Relaxed crystal structures

EuCuSeF (P4/nmm), relaxed in r2SCAN:
{"group": "P4/nmm", "origin": 2, "cell": {"a": 4.016, "c": 8.785}, "sites": [["Eu", "2c", 0.25, 0.25, 0.3337], ["Cu", "2a", 0.75, 0.25, 0], ["Se", "2c", 0.25, 0.25, 0.8285], ["F", "2b", 0.75, 0.25, 0.5]]}

Eu2SeF2 (I4/mmm), relaxed in r2SCAN:
{"group": "I4/mmm", "cell": {"a": 3.943, "c": 12.844}, "sites": [["Eu", "4e", 0, 0, 0.3652], ["F", "4d", 0, 0.5, 0.25], ["Se", "2a", 0, 0, 0]]}

Eu2SeF2 (P-3m1), relaxed in r2SCAN:
{"group": "P-3m1", "cell": {"a": 4.184, "c": 6.998}, "sites": [["Eu", "2d", "1/3", "2/3", 0.2634], ["F", "2d", "1/3", "2/3", 0.6168], ["Se", "1a", 0, 0, 0]]}

EuSe2 (I4/mcm), relaxed in r2SCAN:
{"group": "I4/mcm", "cell": {"a": 6.379, "c": 7.704}, "sites": [["Eu", "4a", 0, 0, 0.25], ["Se", "8h", 0.1358, 0.6358, 0]]}

EuF2 (P4/nmm), relaxed in r2SCAN:
{"group": "P4/nmm", "origin": 2, "cell": {"a": 3.771, "c": 6.285}, "sites": [["Eu", "2c", 0.25, 0.25, 0.2442], ["F", "2a", 0.75, 0.25, 0], ["F", "2c", 0.25, 0.25, 0.6358]]}

EuF2 (P63mc), relaxed in r2SCAN:
{"group": "P6_3mc", "cell": {"a": 4.018, "c": 6.847}, "sites": [["Eu", "2b", "1/3", "2/3", 0], ["F", "2a", 0, 0, 0.1173], ["F", "2b", "1/3", "2/3", 0.3591]]}
